Relaxed surfaces of CaCuPd (Pnma)

Miller indices refer to the conventional cell with roughly a = 7.1 Å, b = 4.3 Å, c = 7.5 Å. A slab's termination, or an adsorbate's site, needn't be the most stable one. Unless it was free, the lattice is the bulk crystal's, which may come from another functional.

A (101) slab (8 Ca, 8 Cu and 8 Pd atoms), relaxed in r2SCAN:
24
Lattice="4.3482 0 0 0 10.2491 0 0 0 23.2413" pbc="T T F"
Ca 3.261 1.888 7.509
Ca 1.087 7.056 7.551
Cu 3.261 4.965 7.907
Pd 1.087 10.133 8.014
Pd 1.087 3.956 8.453
Cu 3.261 9.078 8.476
Cu 1.087 1.776 9.649
Pd 3.261 6.845 9.598
Pd 3.261 0.703 10.435
Cu 1.087 5.784 10.436
Ca 3.261 3.769 10.608
Ca 1.087 8.897 10.63
Ca 1.087 1.631 12.634
Ca 3.261 6.753 12.612
Pd 1.087 4.697 12.806
Cu 3.261 9.865 12.805
Cu 3.261 3.624 13.592
Pd 1.087 8.804 13.644
Pd 3.261 1.444 14.788
Cu 1.087 6.571 14.765
Pd 3.261 5.516 15.227
Cu 1.087 0.435 15.335
Ca 1.087 3.512 15.733
Ca 3.261 8.593 15.691

A (101) slab with H added as an adsorbate (16 Ca, 16 Cu, 1 H and 16 Pd atoms), relaxed in r2SCAN with the first 24 atoms held:
49
Lattice="8.6964 0 0 0 10.2491 0 0 0 23.2413" pbc="T T F"
Ca 3.261 1.888 6.259
Ca 7.609 1.888 6.259
Ca 1.087 7.056 6.301
Ca 5.435 7.056 6.301
Cu 3.261 4.965 6.657
Cu 7.609 4.965 6.657
Pd 1.087 10.133 6.764
Pd 5.435 10.133 6.764
Pd 1.087 3.956 7.203
Pd 5.435 3.956 7.203
Cu 3.261 9.078 7.226
Cu 7.609 9.078 7.226
Pd 3.261 6.845 8.348
Pd 7.609 6.845 8.348
Cu 1.087 1.776 8.399
Cu 5.435 1.776 8.399
Pd 3.261 0.703 9.185
Pd 7.609 0.703 9.185
Cu 1.087 5.784 9.186
Cu 5.435 5.784 9.186
Ca 3.261 3.769 9.358
Ca 7.609 3.769 9.358
Ca 1.087 8.897 9.38
Ca 5.435 8.897 9.38
Ca 3.239 6.789 11.325
Ca 1.061 1.624 11.381
Ca 5.446 1.631 11.391
Ca 7.621 6.747 11.37
Pd 1.097 4.678 11.546
Pd 5.363 4.728 11.649
Cu 3.231 9.877 11.555
Cu 7.614 9.865 11.557
Cu 3.241 3.504 12.293
Cu 7.597 3.633 12.322
Pd 1.078 8.764 12.401
Pd 5.424 8.857 12.376
Pd 7.622 1.458 13.534
Cu 5.501 6.655 13.497
Pd 3.268 1.389 13.561
Cu 1.136 6.53 13.603
Pd 3.4 5.438 13.838
Pd 7.604 5.498 13.964
Cu 1.083 0.415 14.073
Cu 5.461 0.436 14.104
Ca 3.27 8.566 14.428
Ca 7.624 8.605 14.446
Ca 1.107 3.529 14.462
Ca 5.479 3.461 14.514
H 2.299 6.143 14.905

A (101) slab with H added as an adsorbate (16 Ca, 16 Cu, 1 H and 16 Pd atoms), relaxed in r2SCAN with the first 24 atoms held:
49
Lattice="8.6964 0 0 0 10.2491 0 0 0 23.2413" pbc="T T F"
Ca 3.261 1.888 6.259
Ca 7.609 1.888 6.259
Ca 1.087 7.056 6.301
Ca 5.435 7.056 6.301
Cu 3.261 4.965 6.657
Cu 7.609 4.965 6.657
Pd 1.087 10.133 6.764
Pd 5.435 10.133 6.764
Pd 1.087 3.956 7.203
Pd 5.435 3.956 7.203
Cu 3.261 9.078 7.226
Cu 7.609 9.078 7.226
Pd 3.261 6.845 8.348
Pd 7.609 6.845 8.348
Cu 1.087 1.776 8.399
Cu 5.435 1.776 8.399
Pd 3.261 0.703 9.185
Pd 7.609 0.703 9.185
Cu 1.087 5.784 9.186
Cu 5.435 5.784 9.186
Ca 3.261 3.769 9.358
Ca 7.609 3.769 9.358
Ca 1.087 8.897 9.38
Ca 5.435 8.897 9.38
Ca 1.087 1.607 11.405
Ca 5.435 1.625 11.381
Ca 3.28 6.765 11.357
Ca 7.59 6.765 11.357
Pd 1.087 4.684 11.548
Pd 5.435 4.7 11.595
Cu 3.288 9.854 11.553
Cu 7.582 9.854 11.553
Cu 3.258 3.598 12.329
Cu 7.613 3.598 12.329
Pd 1.087 8.827 12.322
Pd 5.435 8.794 12.441
Cu 1.087 6.566 13.443
Pd 3.232 1.407 13.509
Pd 7.639 1.407 13.509
Cu 5.435 6.588 13.578
Pd 3.259 5.498 13.929
Pd 7.612 5.498 13.929
Cu 5.435 0.441 14.067
Cu 1.087 0.361 14.331
Ca 1.087 3.509 14.475
Ca 5.435 3.495 14.483
Ca 3.145 8.602 14.498
Ca 7.725 8.602 14.498
H 1.087 9.463 15.46

A (101) slab with H added as an adsorbate (16 Ca, 16 Cu, 1 H and 16 Pd atoms), relaxed in r2SCAN with the first 24 atoms held:
49
Lattice="8.6964 0 0 0 10.2491 0 0 0 23.2413" pbc="T T F"
Ca 3.261 1.888 6.259
Ca 7.609 1.888 6.259
Ca 1.087 7.056 6.301
Ca 5.435 7.056 6.301
Cu 3.261 4.965 6.657
Cu 7.609 4.965 6.657
Pd 1.087 10.133 6.764
Pd 5.435 10.133 6.764
Pd 1.087 3.956 7.203
Pd 5.435 3.956 7.203
Cu 3.261 9.078 7.226
Cu 7.609 9.078 7.226
Pd 3.261 6.845 8.348
Pd 7.609 6.845 8.348
Cu 1.087 1.776 8.399
Cu 5.435 1.776 8.399
Pd 3.261 0.703 9.185
Pd 7.609 0.703 9.185
Cu 1.087 5.784 9.186
Cu 5.435 5.784 9.186
Ca 3.261 3.769 9.358
Ca 7.609 3.769 9.358
Ca 1.087 8.897 9.38
Ca 5.435 8.897 9.38
Ca 3.261 6.785 11.33
Ca 1.065 1.633 11.39
Ca 5.457 1.633 11.39
Ca 7.609 6.732 11.369
Pd 1.133 4.684 11.558
Pd 5.389 4.684 11.558
Cu 3.261 9.885 11.566
Cu 7.609 9.863 11.565
Cu 3.261 3.569 12.345
Cu 7.609 3.663 12.343
Pd 1.095 8.805 12.391
Pd 5.428 8.805 12.391
Pd 7.609 1.479 13.546
Cu 1.075 6.551 13.457
Cu 5.447 6.551 13.457
Pd 3.261 1.412 13.555
Pd 3.261 5.47 13.986
Pd 7.609 5.513 14.018
Cu 1.075 0.433 14.073
Cu 5.447 0.433 14.073
Ca 3.261 8.546 14.448
Ca 7.609 8.585 14.428
Ca 1.087 3.514 14.506
Ca 5.435 3.514 14.506
H 3.261 6.221 15.43

A (101) slab with CO added as an adsorbate (1 C, 16 Ca, 16 Cu, 1 O and 16 Pd atoms), relaxed in r2SCAN with the first 24 atoms held:
50
Lattice="8.6964 0 0 0 10.2491 0 0 0 23.2413" pbc="T T F"
Ca 3.261 1.888 6.259
Ca 7.609 1.888 6.259
Ca 1.087 7.056 6.301
Ca 5.435 7.056 6.301
Cu 3.261 4.965 6.657
Cu 7.609 4.965 6.657
Pd 1.087 10.133 6.764
Pd 5.435 10.133 6.764
Pd 1.087 3.956 7.203
Pd 5.435 3.956 7.203
Cu 3.261 9.078 7.226
Cu 7.609 9.078 7.226
Pd 3.261 6.845 8.348
Pd 7.609 6.845 8.348
Cu 1.087 1.776 8.399
Cu 5.435 1.776 8.399
Pd 3.261 0.703 9.185
Pd 7.609 0.703 9.185
Cu 1.087 5.784 9.186
Cu 5.435 5.784 9.186
Ca 3.261 3.769 9.358
Ca 7.609 3.769 9.358
Ca 1.087 8.897 9.38
Ca 5.435 8.897 9.38
Ca 7.609 6.744 11.348
Ca 1.092 1.639 11.38
Ca 5.432 1.639 11.379
Ca 3.263 6.751 11.359
Pd 1.072 4.67 11.518
Pd 5.45 4.67 11.519
Cu 3.263 9.873 11.598
Cu 7.61 9.851 11.559
Cu 7.609 3.609 12.369
Pd 5.444 8.749 12.402
Pd 1.08 8.751 12.4
Cu 3.261 3.833 12.478
Cu 1.177 6.464 13.445
Pd 7.612 1.405 13.533
Pd 3.264 1.538 13.492
Cu 5.358 6.463 13.451
Pd 7.617 5.557 13.947
Cu 1.124 0.423 14.02
Cu 5.403 0.423 14.021
Ca 3.263 8.607 14.437
Ca 7.612 8.573 14.43
Ca 1.034 3.47 14.524
Ca 5.489 3.474 14.522
Pd 3.265 5.482 14.511
C 3.255 5.246 16.373
O 3.247 5.299 17.529

A (101) slab with CO added as an adsorbate (1 C, 16 Ca, 16 Cu, 1 O and 16 Pd atoms), relaxed in r2SCAN with the first 24 atoms held:
50
Lattice="8.6964 0 0 0 10.2491 0 0 0 23.2413" pbc="T T F"
Ca 3.261 1.888 6.259
Ca 7.609 1.888 6.259
Ca 1.087 7.056 6.301
Ca 5.435 7.056 6.301
Cu 3.261 4.965 6.657
Cu 7.609 4.965 6.657
Pd 1.087 10.133 6.764
Pd 5.435 10.133 6.764
Pd 1.087 3.956 7.203
Pd 5.435 3.956 7.203
Cu 3.261 9.078 7.226
Cu 7.609 9.078 7.226
Pd 3.261 6.845 8.348
Pd 7.609 6.845 8.348
Cu 1.087 1.776 8.399
Cu 5.435 1.776 8.399
Pd 3.261 0.703 9.185
Pd 7.609 0.703 9.185
Cu 1.087 5.784 9.186
Cu 5.435 5.784 9.186
Ca 3.261 3.769 9.358
Ca 7.609 3.769 9.358
Ca 1.087 8.897 9.38
Ca 5.435 8.897 9.38
Ca 1.099 1.629 11.346
Ca 3.277 6.753 11.349
Ca 5.424 1.624 11.39
Ca 7.606 6.779 11.354
Pd 1.096 4.676 11.519
Cu 3.21 9.848 11.56
Cu 7.654 9.88 11.594
Pd 5.483 4.725 11.698
Cu 7.641 3.544 12.275
Cu 3.256 3.586 12.308
Pd 1.083 8.647 12.398
Pd 5.429 8.883 12.377
Pd 3.231 1.425 13.526
Cu 5.426 6.689 13.503
Pd 7.571 1.443 13.561
Cu 1.077 6.398 13.621
Cu 1.055 0.379 13.937
Pd 3.348 5.479 13.909
Pd 7.437 5.36 13.971
Cu 5.393 0.438 14.122
Ca 3.217 8.581 14.444
Ca 1.097 3.451 14.466
Ca 7.569 8.698 14.524
Ca 5.34 3.398 14.553
C 8.65 6.326 15.184
O 8.533 7.102 16.109

A (101) slab with CO added as an adsorbate (1 C, 16 Ca, 16 Cu, 1 O and 16 Pd atoms), relaxed in r2SCAN with the first 24 atoms held:
50
Lattice="8.6964 0 0 0 10.2491 0 0 0 23.2413" pbc="T T F"
Ca 3.261 1.888 6.259
Ca 7.609 1.888 6.259
Ca 1.087 7.056 6.301
Ca 5.435 7.056 6.301
Cu 3.261 4.965 6.657
Cu 7.609 4.965 6.657
Pd 1.087 10.133 6.764
Pd 5.435 10.133 6.764
Pd 1.087 3.956 7.203
Pd 5.435 3.956 7.203
Cu 3.261 9.078 7.226
Cu 7.609 9.078 7.226
Pd 3.261 6.845 8.348
Pd 7.609 6.845 8.348
Cu 1.087 1.776 8.399
Cu 5.435 1.776 8.399
Pd 3.261 0.703 9.185
Pd 7.609 0.703 9.185
Cu 1.087 5.784 9.186
Cu 5.435 5.784 9.186
Ca 3.261 3.769 9.358
Ca 7.609 3.769 9.358
Ca 1.087 8.897 9.38
Ca 5.435 8.897 9.38
Ca 7.609 6.758 11.327
Ca 1.108 1.638 11.385
Ca 5.427 1.646 11.375
Ca 3.254 6.746 11.369
Pd 1.07 4.681 11.539
Pd 5.482 4.675 11.52
Cu 3.28 9.868 11.589
Cu 7.597 9.856 11.552
Cu 7.619 3.566 12.352
Pd 5.444 8.72 12.39
Pd 1.081 8.79 12.398
Cu 3.289 3.836 12.482
Cu 1.099 6.52 13.449
Pd 7.616 1.385 13.541
Pd 3.265 1.536 13.49
Cu 5.3 6.441 13.473
Pd 7.571 5.523 13.886
Cu 5.403 0.403 13.988
Cu 1.127 0.439 14.054
Ca 3.255 8.631 14.44
Ca 7.599 8.56 14.424
Ca 1.026 3.481 14.532
Pd 3.186 5.506 14.468
Ca 5.519 3.425 14.595
C 3.558 4.705 16.139
O 4.351 4.111 16.782

A (101) slab (16 Ca, 16 Cu and 16 Pd atoms), relaxed in r2SCAN with the first 24 atoms held:
48
Lattice="8.6964 0 0 0 10.2491 0 0 0 23.2413" pbc="T T F"
Ca 3.261 1.888 6.259
Ca 7.609 1.888 6.259
Ca 1.087 7.056 6.301
Ca 5.435 7.056 6.301
Cu 3.261 4.965 6.657
Cu 7.609 4.965 6.657
Pd 1.087 10.133 6.764
Pd 5.435 10.133 6.764
Pd 1.087 3.956 7.203
Pd 5.435 3.956 7.203
Cu 3.261 9.078 7.226
Cu 7.609 9.078 7.226
Pd 3.261 6.845 8.348
Pd 7.609 6.845 8.348
Cu 1.087 1.776 8.399
Cu 5.435 1.776 8.399
Pd 3.261 0.703 9.185
Pd 7.609 0.703 9.185
Cu 1.087 5.784 9.186
Cu 5.435 5.784 9.186
Ca 3.261 3.769 9.358
Ca 7.609 3.769 9.358
Ca 1.087 8.897 9.38
Ca 5.435 8.897 9.38
Ca 1.092 1.63 11.385
Ca 5.43 1.63 11.385
Ca 3.261 6.761 11.359
Ca 7.609 6.765 11.351
Pd 1.079 4.704 11.572
Pd 5.443 4.704 11.573
Cu 3.261 9.866 11.562
Cu 7.609 9.871 11.562
Cu 3.261 3.628 12.339
Cu 7.609 3.596 12.329
Pd 1.088 8.808 12.397
Pd 5.434 8.808 12.396
Pd 7.609 1.436 13.549
Pd 3.261 1.451 13.539
Cu 1.088 6.576 13.518
Cu 5.435 6.577 13.518
Pd 7.609 5.497 13.929
Pd 3.261 5.514 13.966
Cu 1.09 0.436 14.08
Cu 5.431 0.437 14.081
Ca 3.261 8.595 14.446
Ca 7.609 8.587 14.441
Ca 1.09 3.511 14.492
Ca 5.433 3.511 14.492
